Relaxed structures from a DFT study of Zr at the Σ3 (111)[1-10] symmetric tilt grain boundary in bcc Mo

They can include metastable forms and reference structures, such as a clean host or a free molecule. Learned potentials proposed many of the starting structures, and made any amorphous part.

A periodic cell (Mo119Zr), relaxed in r2SCAN with the first 20 atoms held:
120
Lattice="8.9117 0 0 4.4559 7.7178 0 0 0 27.8113" pbc="T T T"
Mo 3.343 1.931 0.007
Mo 7.799 1.931 0.007
Mo 5.571 5.79 0.007
Mo 10.027 5.79 0.007
Mo 1.059 0.777 1.217
Mo 5.514 0.777 1.217
Mo 3.287 4.636 1.217
Mo 7.742 4.636 1.217
Mo 5.517 3.34 1.918
Mo 9.973 3.34 1.918
Mo 7.745 7.199 1.918
Mo 12.201 7.199 1.918
Mo 5.622 3.091 25.906
Mo 10.078 3.091 25.906
Mo 7.85 6.95 25.906
Mo 12.306 6.95 25.906
Mo 1.17 0.511 26.603
Mo 5.626 0.511 26.603
Mo 3.398 4.37 26.603
Mo 7.854 4.37 26.603
Mo 3.287 2.061 2.856
Mo 7.742 2.061 2.856
Mo 5.514 5.919 2.855
Mo 9.97 5.919 2.855
Mo 1.064 0.765 3.787
Mo 5.519 0.763 3.787
Mo 3.291 4.624 3.787
Mo 7.748 4.624 3.787
Mo 5.517 3.342 4.676
Mo 9.973 3.342 4.674
Mo 7.745 7.2 4.674
Mo 12.2 7.2 4.674
Mo 3.291 2.051 5.575
Mo 7.744 2.051 5.574
Mo 5.517 5.908 5.575
Mo 9.973 5.909 5.58
Mo 1.063 0.762 6.494
Mo 5.519 0.761 6.497
Mo 3.291 4.62 6.497
Mo 7.748 4.621 6.497
Mo 5.52 3.333 7.403
Mo 9.976 3.331 7.399
Mo 7.746 7.193 7.4
Mo 12.205 7.193 7.4
Mo 3.295 2.047 8.318
Mo 7.746 2.047 8.318
Mo 5.521 5.902 8.318
Mo 9.977 5.904 8.321
Mo 5.521 0.747 9.224
Mo 1.065 0.755 9.215
Mo 3.284 4.62 9.226
Mo 7.757 4.62 9.225
Mo 5.523 3.32 10.118
Mo 9.98 3.325 10.108
Mo 7.759 7.175 10.11
Mo 12.202 7.176 10.111
Mo 3.305 2.04 11.026
Mo 7.74 2.042 11.024
Mo 5.524 5.886 11.026
Mo 9.981 5.894 11.089
Mo 1.075 0.733 11.915
Mo 5.527 0.727 11.992
Mo 3.285 4.607 11.993
Mo 7.769 4.607 11.99
Mo 9.978 3.246 12.675
Mo 5.526 3.315 12.673
Mo 7.706 7.203 12.693
Mo 12.262 7.209 12.687
Mo 3.383 1.967 13.891
Mo 7.755 1.963 13.89
Mo 5.565 5.725 13.885
Mo 10.033 5.771 14.003
Mo 5.612 3.115 15.108
Mo 10.075 3.274 15.113
Mo 7.967 6.9 15.106
Mo 12.169 6.893 15.107
Zr 1.155 0.546 15.439
Mo 5.615 0.565 15.862
Mo 3.406 4.392 15.879
Mo 7.824 4.392 15.871
Mo 3.416 1.841 16.778
Mo 7.817 1.841 16.773
Mo 5.616 5.652 16.78
Mo 10.072 5.684 16.86
Mo 5.619 3.108 17.712
Mo 10.071 3.076 17.689
Mo 7.819 6.985 17.696
Mo 12.327 6.987 17.694
Mo 1.164 0.53 18.606
Mo 5.62 0.532 18.611
Mo 3.392 4.39 18.616
Mo 7.847 4.389 18.613
Mo 3.396 1.82 19.5
Mo 7.845 1.82 19.501
Mo 5.62 5.671 19.5
Mo 10.077 5.673 19.5
Mo 5.621 3.099 20.422
Mo 10.077 3.103 20.423
Mo 7.854 6.955 20.422
Mo 12.301 6.956 20.422
Mo 1.167 0.522 21.307
Mo 5.622 0.519 21.325
Mo 3.392 4.384 21.326
Mo 7.853 4.384 21.325
Mo 3.394 1.802 22.241
Mo 7.852 1.803 22.241
Mo 5.623 5.665 22.242
Mo 10.079 5.663 22.249
Mo 5.625 3.088 23.146
Mo 10.08 3.084 23.142
Mo 7.848 6.95 23.142
Mo 12.312 6.95 23.141
Mo 1.167 0.521 24.039
Mo 5.622 0.523 24.037
Mo 3.395 4.38 24.037
Mo 7.85 4.38 24.036
Mo 3.399 1.797 24.965
Mo 7.854 1.797 24.965
Mo 5.626 5.655 24.965
Mo 10.082 5.655 24.96

A periodic cell (Mo119Zr), relaxed in r2SCAN with the first 20 atoms held:
120
Lattice="8.9117 0 0 4.4559 7.7178 0 0 0 27.8113" pbc="T T T"
Mo 3.343 1.931 0.007
Mo 7.799 1.931 0.007
Mo 5.571 5.79 0.007
Mo 10.027 5.79 0.007
Mo 1.059 0.777 1.217
Mo 5.514 0.777 1.217
Mo 3.287 4.636 1.217
Mo 7.742 4.636 1.217
Mo 5.517 3.34 1.918
Mo 9.973 3.34 1.918
Mo 7.745 7.199 1.918
Mo 12.201 7.199 1.918
Mo 5.622 3.091 25.906
Mo 10.078 3.091 25.906
Mo 7.85 6.95 25.906
Mo 12.306 6.95 25.906
Mo 1.17 0.511 26.603
Mo 5.626 0.511 26.603
Mo 3.398 4.37 26.603
Mo 7.854 4.37 26.603
Mo 3.286 2.06 2.853
Mo 7.742 2.059 2.852
Mo 5.514 5.919 2.853
Mo 9.97 5.919 2.853
Mo 1.062 0.764 3.782
Mo 5.519 0.764 3.782
Mo 3.29 4.624 3.782
Mo 7.747 4.624 3.784
Mo 5.516 3.342 4.67
Mo 9.971 3.342 4.67
Mo 7.744 7.2 4.67
Mo 12.2 7.201 4.672
Mo 3.288 2.051 5.566
Mo 7.744 2.05 5.569
Mo 5.516 5.908 5.568
Mo 9.972 5.908 5.569
Mo 1.064 0.763 6.491
Mo 5.515 0.763 6.492
Mo 3.289 4.617 6.491
Mo 7.745 4.62 6.488
Mo 5.519 3.332 7.391
Mo 9.974 3.332 7.392
Mo 7.746 7.191 7.389
Mo 12.202 7.191 7.389
Mo 3.291 2.046 8.32
Mo 7.747 2.046 8.308
Mo 5.518 5.905 8.307
Mo 9.976 5.904 8.307
Mo 1.058 0.753 9.207
Mo 5.523 0.753 9.206
Mo 3.291 4.619 9.207
Mo 7.747 4.614 9.212
Mo 5.527 3.323 10.099
Mo 9.973 3.322 10.103
Mo 7.75 7.171 10.096
Mo 12.205 7.179 10.101
Mo 3.293 2.036 11.004
Mo 7.75 2.026 11.02
Mo 5.506 5.901 11.02
Mo 9.991 5.899 11.019
Mo 5.53 0.738 11.948
Mo 1.063 0.738 11.951
Mo 3.296 4.606 11.954
Mo 7.754 4.594 11.957
Mo 5.571 3.343 12.679
Mo 9.938 3.338 12.692
Mo 7.752 7.106 12.66
Mo 12.207 7.174 12.687
Zr 3.34 1.926 13.913
Mo 7.795 1.904 13.906
Mo 5.545 5.801 13.92
Mo 10.045 5.801 13.914
Mo 5.661 3.143 15.147
Mo 7.84 6.925 15.128
Mo 12.296 6.973 15.135
Mo 10.011 3.148 15.16
Mo 1.15 0.54 15.872
Mo 5.617 0.539 15.87
Mo 3.384 4.409 15.873
Mo 7.836 4.404 15.866
Mo 3.387 1.822 16.819
Mo 7.841 1.807 16.803
Mo 5.605 5.69 16.803
Mo 10.08 5.692 16.803
Mo 5.619 3.114 17.724
Mo 10.064 3.114 17.727
Mo 7.841 6.964 17.72
Mo 12.298 6.968 17.721
Mo 1.157 0.528 18.616
Mo 5.622 0.528 18.616
Mo 3.389 4.394 18.618
Mo 7.845 4.389 18.611
Mo 3.39 1.816 19.502
Mo 7.846 1.816 19.514
Mo 5.618 5.676 19.515
Mo 10.074 5.676 19.515
Mo 5.619 3.099 20.432
Mo 10.074 3.099 20.433
Mo 7.847 6.958 20.431
Mo 12.303 6.958 20.433
Mo 1.167 0.524 21.331
Mo 5.618 0.524 21.331
Mo 3.393 4.378 21.33
Mo 7.848 4.382 21.334
Mo 3.394 1.803 22.256
Mo 7.85 1.803 22.254
Mo 5.622 5.662 22.253
Mo 10.078 5.662 22.253
Mo 5.624 3.088 23.153
Mo 10.079 3.088 23.153
Mo 7.851 6.947 23.153
Mo 12.307 6.947 23.15
Mo 1.165 0.521 24.041
Mo 5.622 0.521 24.041
Mo 3.394 4.381 24.041
Mo 7.85 4.38 24.039
Mo 3.397 1.796 24.97
Mo 7.854 1.796 24.97
Mo 5.625 5.655 24.97
Mo 10.081 5.655 24.97

A periodic cell (Mo119Zr), relaxed in r2SCAN with the first 20 atoms held:
120
Lattice="8.9117 0 0 4.4559 7.7178 0 0 0 27.8113" pbc="T T T"
Mo 3.343 1.931 0.007
Mo 7.799 1.931 0.007
Mo 5.571 5.79 0.007
Mo 10.027 5.79 0.007
Mo 1.059 0.777 1.217
Mo 5.514 0.777 1.217
Mo 3.287 4.636 1.217
Mo 7.742 4.636 1.217
Mo 5.517 3.34 1.918
Mo 9.973 3.34 1.918
Mo 7.745 7.199 1.918
Mo 12.201 7.199 1.918
Mo 5.622 3.091 25.906
Mo 10.078 3.091 25.906
Mo 7.85 6.95 25.906
Mo 12.306 6.95 25.906
Mo 1.17 0.511 26.603
Mo 5.626 0.511 26.603
Mo 3.398 4.37 26.603
Mo 7.854 4.37 26.603
Mo 3.286 2.061 2.857
Mo 7.741 2.061 2.857
Mo 5.514 5.919 2.857
Mo 9.97 5.92 2.862
Mo 1.063 0.765 3.784
Mo 5.519 0.766 3.786
Mo 3.291 4.624 3.786
Mo 7.746 4.624 3.786
Mo 5.516 3.343 4.676
Mo 9.972 3.338 4.68
Mo 7.74 7.204 4.681
Mo 12.205 7.204 4.681
Mo 3.287 2.05 5.581
Mo 7.746 2.05 5.581
Mo 5.516 5.912 5.58
Mo 9.973 5.909 5.572
Mo 1.061 0.764 6.515
Mo 5.518 0.76 6.496
Mo 3.286 4.624 6.498
Mo 7.749 4.623 6.497
Mo 5.519 3.334 7.4
Mo 9.975 3.339 7.4
Mo 7.75 7.19 7.4
Mo 12.199 7.19 7.4
Mo 3.296 2.048 8.322
Mo 7.743 2.049 8.322
Mo 5.52 5.902 8.321
Mo 9.974 5.908 8.323
Mo 1.063 0.756 9.218
Mo 5.52 0.757 9.208
Mo 3.292 4.615 9.212
Mo 7.747 4.615 9.21
Mo 5.521 3.325 10.11
Mo 9.98 3.292 10.127
Mo 7.719 7.196 10.133
Mo 12.237 7.193 10.131
Mo 3.322 2.052 11.044
Mo 7.724 2.051 11.043
Mo 9.978 5.893 10.963
Mo 5.522 5.863 11.051
Mo 5.526 0.764 11.941
Mo 3.316 4.591 11.961
Mo 7.734 4.59 11.955
Zr 1.07 0.739 12.39
Mo 5.524 3.313 12.713
Mo 9.979 3.46 12.719
Mo 7.892 7.1 12.708
Mo 12.07 7.102 12.714
Mo 10.018 5.805 13.821
Mo 3.395 1.946 13.936
Mo 7.739 1.954 13.937
Mo 5.575 5.732 13.939
Mo 5.613 3.112 15.148
Mo 10.07 3.059 15.13
Mo 7.78 7.003 15.145
Mo 12.357 7.001 15.137
Mo 5.613 0.526 15.828
Mo 3.373 4.409 15.832
Mo 7.854 4.409 15.832
Mo 1.154 0.551 15.908
Mo 10.073 5.683 16.733
Mo 3.397 1.829 16.797
Mo 7.837 1.828 16.796
Mo 5.616 5.668 16.799
Mo 5.616 3.108 17.704
Mo 10.072 3.118 17.714
Mo 7.848 6.966 17.714
Mo 12.295 6.965 17.713
Mo 1.163 0.53 18.608
Mo 5.62 0.519 18.597
Mo 3.383 4.393 18.599
Mo 7.856 4.393 18.598
Mo 3.394 1.817 19.504
Mo 7.846 1.817 19.504
Mo 5.62 5.672 19.504
Mo 10.076 5.676 19.501
Mo 5.621 3.098 20.42
Mo 10.076 3.097 20.423
Mo 7.847 6.958 20.423
Mo 12.306 6.958 20.423
Mo 1.166 0.523 21.328
Mo 5.621 0.521 21.325
Mo 3.393 4.381 21.325
Mo 7.85 4.381 21.325
Mo 3.397 1.803 22.247
Mo 7.849 1.803 22.247
Mo 5.623 5.66 22.247
Mo 10.079 5.661 22.242
Mo 5.624 3.088 23.147
Mo 10.08 3.089 23.149
Mo 7.852 6.947 23.149
Mo 12.308 6.947 23.149
Mo 1.166 0.522 24.035
Mo 5.622 0.52 24.035
Mo 3.394 4.381 24.036
Mo 7.851 4.381 24.036
Mo 3.398 1.796 24.967
Mo 7.853 1.796 24.967
Mo 5.626 5.655 24.967
Mo 10.082 5.655 24.967

A periodic cell (Mo119Zr), relaxed in r2SCAN with the first 20 atoms held:
120
Lattice="8.9117 0 0 4.4559 7.7178 0 0 0 27.8113" pbc="T T T"
Mo 3.343 1.931 0.007
Mo 7.799 1.931 0.007
Mo 5.571 5.79 0.007
Mo 10.027 5.79 0.007
Mo 1.059 0.777 1.217
Mo 5.514 0.777 1.217
Mo 3.287 4.636 1.217
Mo 7.742 4.636 1.217
Mo 5.517 3.34 1.918
Mo 9.973 3.34 1.918
Mo 7.745 7.199 1.918
Mo 12.201 7.199 1.918
Mo 5.622 3.091 25.906
Mo 10.078 3.091 25.906
Mo 7.85 6.95 25.906
Mo 12.306 6.95 25.906
Mo 1.17 0.511 26.603
Mo 5.626 0.511 26.603
Mo 3.398 4.37 26.603
Mo 7.854 4.37 26.603
Mo 3.284 2.066 2.853
Mo 7.74 2.065 2.854
Mo 5.511 5.924 2.854
Mo 9.968 5.924 2.854
Mo 1.059 0.773 3.787
Mo 5.515 0.773 3.787
Mo 3.287 4.632 3.787
Mo 7.743 4.632 3.787
Mo 5.512 3.353 4.674
Mo 9.967 3.353 4.674
Mo 7.739 7.212 4.674
Mo 12.195 7.213 4.674
Mo 3.283 2.065 5.576
Mo 7.738 2.065 5.576
Mo 5.511 5.924 5.576
Mo 9.966 5.924 5.576
Mo 1.054 0.78 6.495
Mo 5.511 0.78 6.494
Mo 3.282 4.64 6.494
Mo 7.738 4.64 6.495
Mo 5.51 3.355 7.398
Mo 9.966 3.355 7.397
Mo 7.738 7.214 7.399
Mo 12.194 7.214 7.399
Mo 3.281 2.071 8.315
Mo 7.736 2.072 8.317
Mo 5.509 5.931 8.318
Mo 9.964 5.932 8.317
Mo 1.05 0.786 9.219
Mo 5.508 0.786 9.22
Mo 3.279 4.645 9.219
Mo 7.735 4.644 9.221
Mo 5.51 3.349 10.109
Mo 9.966 3.349 10.106
Mo 7.739 7.209 10.112
Mo 12.194 7.209 10.112
Mo 3.28 2.074 11.035
Mo 7.734 2.072 11.04
Mo 5.507 5.934 11.036
Mo 9.963 5.935 11.037
Mo 1.049 0.774 11.97
Mo 5.518 0.773 11.976
Mo 3.283 4.64 11.963
Mo 7.739 4.636 11.967
Mo 5.504 3.359 12.685
Mo 9.965 3.358 12.677
Mo 7.734 7.215 12.69
Mo 12.193 7.21 12.706
Mo 3.337 1.941 13.819
Mo 7.799 1.928 13.882
Mo 5.574 5.785 13.868
Mo 10.024 5.785 13.874
Mo 5.662 3.083 15.107
Mo 10.067 3.085 15.1
Mo 7.865 6.9 15.112
Mo 12.32 6.93 15.137
Mo 1.135 0.48 15.792
Mo 5.677 0.48 15.792
Mo 3.406 4.416 15.793
Mo 7.861 4.367 15.809
Zr 3.407 1.789 16.726
Mo 7.866 1.785 16.766
Mo 5.635 5.644 16.765
Mo 10.094 5.642 16.765
Mo 5.672 3.099 17.712
Mo 10.049 3.1 17.709
Mo 7.861 6.894 17.715
Mo 12.315 6.939 17.71
Mo 1.176 0.498 18.605
Mo 5.638 0.498 18.604
Mo 3.408 4.365 18.603
Mo 7.863 4.36 18.584
Mo 3.405 1.791 19.54
Mo 7.862 1.779 19.508
Mo 5.624 5.654 19.508
Mo 10.1 5.653 19.508
Mo 5.641 3.081 20.42
Mo 10.08 3.081 20.419
Mo 7.86 6.925 20.42
Mo 12.316 6.935 20.425
Mo 1.172 0.501 21.33
Mo 5.636 0.501 21.33
Mo 3.404 4.366 21.331
Mo 7.86 4.362 21.319
Mo 3.404 1.787 22.232
Mo 7.859 1.786 22.246
Mo 5.629 5.648 22.246
Mo 10.089 5.648 22.246
Mo 5.631 3.076 23.144
Mo 10.086 3.076 23.144
Mo 7.859 6.935 23.145
Mo 12.314 6.935 23.149
Mo 1.174 0.515 24.034
Mo 5.625 0.514 24.034
Mo 3.399 4.368 24.034
Mo 7.855 4.372 24.036
Mo 3.401 1.791 24.971
Mo 7.857 1.791 24.969
Mo 5.629 5.649 24.969
Mo 10.085 5.649 24.969

A periodic cell (Mo119Zr), relaxed in r2SCAN with the first 20 atoms held:
120
Lattice="8.9117 0 0 4.4559 7.7178 0 0 0 27.8113" pbc="T T T"
Mo 3.343 1.931 0.007
Mo 7.799 1.931 0.007
Mo 5.571 5.79 0.007
Mo 10.027 5.79 0.007
Mo 1.059 0.777 1.217
Mo 5.514 0.777 1.217
Mo 3.287 4.636 1.217
Mo 7.742 4.636 1.217
Mo 5.517 3.34 1.918
Mo 9.973 3.34 1.918
Mo 7.745 7.199 1.918
Mo 12.201 7.199 1.918
Mo 5.622 3.091 25.906
Mo 10.078 3.091 25.906
Mo 7.85 6.95 25.906
Mo 12.306 6.95 25.906
Mo 1.17 0.511 26.603
Mo 5.626 0.511 26.603
Mo 3.398 4.37 26.603
Mo 7.854 4.37 26.603
Mo 3.284 2.067 2.852
Mo 7.74 2.067 2.854
Mo 5.512 5.925 2.854
Mo 9.968 5.925 2.854
Mo 1.063 0.777 3.788
Mo 5.513 0.777 3.789
Mo 3.288 4.63 3.788
Mo 7.744 4.634 3.787
Mo 5.513 3.356 4.678
Mo 9.968 3.355 4.678
Mo 7.74 7.215 4.677
Mo 12.196 7.215 4.673
Mo 3.283 2.068 5.59
Mo 7.739 2.066 5.576
Mo 5.51 5.928 5.576
Mo 9.969 5.928 5.576
Mo 1.052 0.782 6.492
Mo 5.515 0.781 6.492
Mo 3.283 4.647 6.492
Mo 7.739 4.643 6.502
Mo 5.52 3.364 7.402
Mo 9.958 3.364 7.402
Mo 7.739 7.207 7.404
Mo 12.195 7.216 7.398
Mo 3.283 2.074 8.282
Mo 7.738 2.064 8.314
Mo 5.502 5.941 8.314
Mo 9.975 5.941 8.313
Mo 1.05 0.787 9.219
Mo 5.514 0.787 9.219
Mo 7.738 4.647 9.239
Mo 3.281 4.652 9.22
Mo 5.549 3.378 10.11
Mo 9.931 3.377 10.108
Mo 7.739 7.168 10.115
Mo 12.196 7.211 10.113
Zr 3.284 2.074 11.097
Mo 7.737 2.078 11.059
Mo 5.51 5.939 11.057
Mo 9.964 5.94 11.058
Mo 1.013 0.76 12.031
Mo 5.558 0.76 12.031
Mo 7.742 4.641 12.014
Mo 3.285 4.694 12.033
Mo 5.534 3.377 12.711
Mo 9.942 3.377 12.707
Mo 7.737 7.191 12.723
Mo 12.194 7.22 12.683
Mo 5.57 5.786 13.947
Mo 3.347 1.914 14.007
Mo 7.798 1.931 13.96
Mo 10.024 5.786 13.952
Mo 5.631 3.064 15.133
Mo 10.085 3.065 15.129
Mo 7.86 6.926 15.145
Mo 12.31 6.93 15.114
Mo 3.4 4.368 15.846
Mo 1.166 0.498 15.853
Mo 5.631 0.5 15.86
Mo 7.855 4.362 15.857
Mo 3.403 1.782 16.787
Mo 7.859 1.781 16.786
Mo 5.628 5.639 16.782
Mo 10.089 5.638 16.785
Mo 5.626 3.076 17.713
Mo 10.084 3.075 17.711
Mo 7.855 6.934 17.717
Mo 12.311 6.934 17.711
Mo 1.175 0.495 18.603
Mo 5.631 0.496 18.603
Mo 3.404 4.356 18.603
Mo 7.858 4.355 18.602
Mo 3.402 1.786 19.506
Mo 7.858 1.786 19.504
Mo 5.629 5.645 19.504
Mo 10.086 5.644 19.504
Mo 5.629 3.073 20.424
Mo 10.085 3.073 20.423
Mo 7.857 6.932 20.424
Mo 12.313 6.932 20.423
Mo 1.173 0.5 21.328
Mo 5.629 0.5 21.328
Mo 3.401 4.36 21.327
Mo 7.857 4.359 21.327
Mo 3.401 1.786 22.246
Mo 7.857 1.786 22.246
Mo 5.629 5.644 22.246
Mo 10.085 5.644 22.246
Mo 5.629 3.074 23.149
Mo 10.085 3.074 23.148
Mo 7.857 6.933 23.149
Mo 12.312 6.933 23.149
Mo 1.17 0.512 24.035
Mo 5.626 0.512 24.035
Mo 3.398 4.371 24.035
Mo 7.854 4.371 24.036
Mo 3.4 1.79 24.969
Mo 7.856 1.79 24.969
Mo 5.628 5.649 24.969
Mo 10.084 5.649 24.969

A periodic cell (Mo119Zr), relaxed in r2SCAN with the first 20 atoms held:
120
Lattice="8.9117 0 0 4.4559 7.7178 0 0 0 27.8113" pbc="T T T"
Mo 3.343 1.931 0.007
Mo 7.799 1.931 0.007
Mo 5.571 5.79 0.007
Mo 10.027 5.79 0.007
Mo 1.059 0.777 1.217
Mo 5.514 0.777 1.217
Mo 3.287 4.636 1.217
Mo 7.742 4.636 1.217
Mo 5.517 3.34 1.918
Mo 9.973 3.34 1.918
Mo 7.745 7.199 1.918
Mo 12.201 7.199 1.918
Mo 5.622 3.091 25.906
Mo 10.078 3.091 25.906
Mo 7.85 6.95 25.906
Mo 12.306 6.95 25.906
Mo 1.17 0.511 26.603
Mo 5.626 0.511 26.603
Mo 3.398 4.37 26.603
Mo 7.854 4.37 26.603
Mo 3.285 2.066 2.854
Mo 7.74 2.065 2.853
Mo 5.513 5.924 2.854
Mo 9.969 5.924 2.853
Mo 1.061 0.773 3.786
Mo 5.517 0.773 3.786
Mo 3.288 4.633 3.786
Mo 7.745 4.632 3.786
Mo 5.514 3.354 4.673
Mo 9.969 3.354 4.674
Mo 7.742 7.213 4.674
Mo 12.197 7.213 4.674
Mo 3.285 2.066 5.575
Mo 7.74 2.066 5.575
Mo 5.513 5.924 5.575
Mo 9.969 5.924 5.575
Mo 1.057 0.781 6.493
Mo 5.513 0.781 6.494
Mo 3.285 4.64 6.494
Mo 7.741 4.64 6.494
Mo 5.513 3.355 7.398
Mo 9.969 3.355 7.398
Mo 7.741 7.214 7.398
Mo 12.197 7.214 7.398
Mo 3.283 2.071 8.315
Mo 7.742 2.071 8.315
Mo 5.513 5.934 8.315
Mo 9.969 5.931 8.318
Mo 1.056 0.786 9.219
Mo 5.511 0.785 9.218
Mo 3.282 4.645 9.218
Mo 7.741 4.646 9.218
Mo 9.971 3.35 10.107
Mo 5.515 3.351 10.094
Mo 7.744 7.209 10.108
Mo 12.198 7.209 10.107
Mo 3.284 2.075 11.041
Mo 7.74 2.075 11.04
Mo 5.512 5.935 11.039
Mo 9.968 5.934 11.043
Mo 1.062 0.775 11.979
Mo 5.518 0.78 11.985
Mo 3.288 4.635 11.979
Mo 7.745 4.634 11.98
Mo 5.512 3.363 12.647
Mo 9.969 3.352 12.669
Mo 7.74 7.215 12.67
Mo 12.2 7.216 12.669
Mo 3.338 1.926 13.903
Mo 7.802 1.927 13.901
Mo 5.57 5.799 13.9
Mo 10.027 5.785 13.905
Mo 5.626 3.074 15.042
Mo 10.084 3.089 15.088
Mo 7.865 6.929 15.088
Mo 12.301 6.929 15.087
Mo 1.17 0.509 15.816
Mo 5.625 0.506 15.796
Mo 3.393 4.373 15.8
Mo 7.856 4.372 15.798
Mo 3.36 1.766 16.735
Mo 7.897 1.766 16.733
Mo 10.085 5.647 16.744
Mo 5.628 5.693 16.735
Zr 5.628 3.076 17.688
Mo 10.081 3.081 17.683
Mo 7.854 6.94 17.683
Mo 12.309 6.941 17.683
Mo 1.174 0.502 18.595
Mo 5.629 0.454 18.608
Mo 3.361 4.384 18.607
Mo 7.898 4.384 18.607
Mo 3.387 1.783 19.499
Mo 7.871 1.783 19.5
Mo 10.085 5.65 19.48
Mo 5.629 5.665 19.495
Mo 10.084 3.067 20.424
Mo 7.846 6.941 20.425
Mo 12.321 6.941 20.425
Mo 5.628 3.077 20.464
Mo 1.173 0.503 21.326
Mo 5.628 0.494 21.32
Mo 3.393 4.367 21.319
Mo 7.864 4.368 21.319
Mo 3.396 1.786 22.248
Mo 7.861 1.786 22.248
Mo 10.084 5.647 22.238
Mo 5.628 5.652 22.248
Mo 5.628 3.076 23.129
Mo 10.084 3.076 23.143
Mo 7.856 6.935 23.143
Mo 12.313 6.935 23.143
Mo 1.169 0.513 24.037
Mo 5.625 0.513 24.035
Mo 3.397 4.372 24.034
Mo 7.854 4.371 24.035
Mo 3.402 1.793 24.962
Mo 7.854 1.793 24.962
Mo 5.628 5.647 24.962
Mo 10.084 5.65 24.964

A periodic cell (Mo119Zr), relaxed in r2SCAN with the first 20 atoms held:
120
Lattice="8.9117 0 0 4.4559 7.7178 0 0 0 27.8113" pbc="T T T"
Mo 3.343 1.931 0.007
Mo 7.799 1.931 0.007
Mo 5.571 5.79 0.007
Mo 10.027 5.79 0.007
Mo 1.059 0.777 1.217
Mo 5.514 0.777 1.217
Mo 3.287 4.636 1.217
Mo 7.742 4.636 1.217
Mo 5.517 3.34 1.918
Mo 9.973 3.34 1.918
Mo 7.745 7.199 1.918
Mo 12.201 7.199 1.918
Mo 5.622 3.091 25.906
Mo 10.078 3.091 25.906
Mo 7.85 6.95 25.906
Mo 12.306 6.95 25.906
Mo 1.17 0.511 26.603
Mo 5.626 0.511 26.603
Mo 3.398 4.37 26.603
Mo 7.854 4.37 26.603
Mo 3.284 2.064 2.85
Mo 7.74 2.063 2.85
Mo 5.512 5.923 2.849
Mo 9.969 5.922 2.851
Mo 1.06 0.77 3.786
Mo 5.516 0.769 3.786
Mo 3.288 4.629 3.786
Mo 7.745 4.629 3.786
Mo 5.513 3.349 4.666
Mo 9.969 3.349 4.668
Mo 7.741 7.207 4.667
Mo 12.197 7.208 4.668
Mo 3.287 2.061 5.573
Mo 7.737 2.062 5.573
Mo 5.512 5.915 5.573
Mo 9.968 5.918 5.572
Mo 1.057 0.774 6.487
Mo 5.512 0.773 6.489
Mo 3.285 4.631 6.489
Mo 7.74 4.632 6.49
Mo 5.513 3.346 7.406
Mo 9.968 3.344 7.393
Mo 7.739 7.207 7.393
Mo 12.198 7.207 7.393
Mo 3.283 2.062 8.306
Mo 7.741 2.061 8.307
Mo 5.512 5.922 8.305
Mo 9.968 5.921 8.312
Mo 1.055 0.774 9.214
Mo 5.511 0.767 9.218
Mo 3.278 4.637 9.216
Mo 7.745 4.637 9.216
Mo 5.514 3.338 10.094
Mo 9.969 3.324 10.093
Mo 7.731 7.205 10.091
Mo 12.21 7.206 10.091
Mo 3.283 2.057 11.036
Mo 7.739 2.058 11.035
Mo 5.513 5.921 11.037
Mo 9.969 5.915 11.036
Mo 5.514 0.713 11.941
Mo 1.059 0.763 11.944
Mo 3.237 4.652 11.936
Mo 7.788 4.652 11.938
Mo 9.965 3.335 12.692
Mo 7.745 7.199 12.693
Mo 12.193 7.203 12.692
Zr 5.505 3.351 12.809
Mo 3.256 1.878 13.936
Mo 7.867 1.886 13.93
Mo 10.023 5.789 13.916
Mo 5.569 5.92 13.952
Mo 10.08 3.108 15.134
Mo 7.859 6.951 15.132
Mo 12.298 6.95 15.132
Mo 5.635 3.065 15.268
Mo 5.623 0.504 15.841
Mo 3.4 4.381 15.82
Mo 7.855 4.385 15.827
Mo 1.167 0.529 15.859
Mo 3.388 1.797 16.793
Mo 7.871 1.794 16.796
Mo 5.627 5.667 16.787
Mo 10.083 5.662 16.782
Mo 5.625 3.093 17.728
Mo 10.083 3.099 17.714
Mo 7.854 6.947 17.712
Mo 12.307 6.945 17.712
Mo 1.174 0.511 18.61
Mo 5.629 0.509 18.607
Mo 3.398 4.372 18.607
Mo 7.86 4.373 18.607
Mo 3.401 1.799 19.506
Mo 7.856 1.8 19.505
Mo 5.629 5.658 19.506
Mo 10.084 5.66 19.505
Mo 5.628 3.084 20.442
Mo 10.083 3.084 20.425
Mo 7.856 6.944 20.425
Mo 12.312 6.944 20.425
Mo 1.172 0.511 21.328
Mo 5.628 0.51 21.329
Mo 3.399 4.37 21.326
Mo 7.857 4.369 21.327
Mo 3.397 1.793 22.249
Mo 7.859 1.792 22.249
Mo 5.628 5.656 22.249
Mo 10.084 5.653 22.247
Mo 5.628 3.081 23.143
Mo 10.084 3.082 23.148
Mo 7.856 6.939 23.148
Mo 12.312 6.938 23.148
Mo 1.17 0.516 24.039
Mo 5.625 0.517 24.037
Mo 3.398 4.375 24.038
Mo 7.853 4.375 24.038
Mo 3.4 1.793 24.966
Mo 7.855 1.793 24.966
Mo 5.628 5.651 24.968
Mo 10.083 5.652 24.969
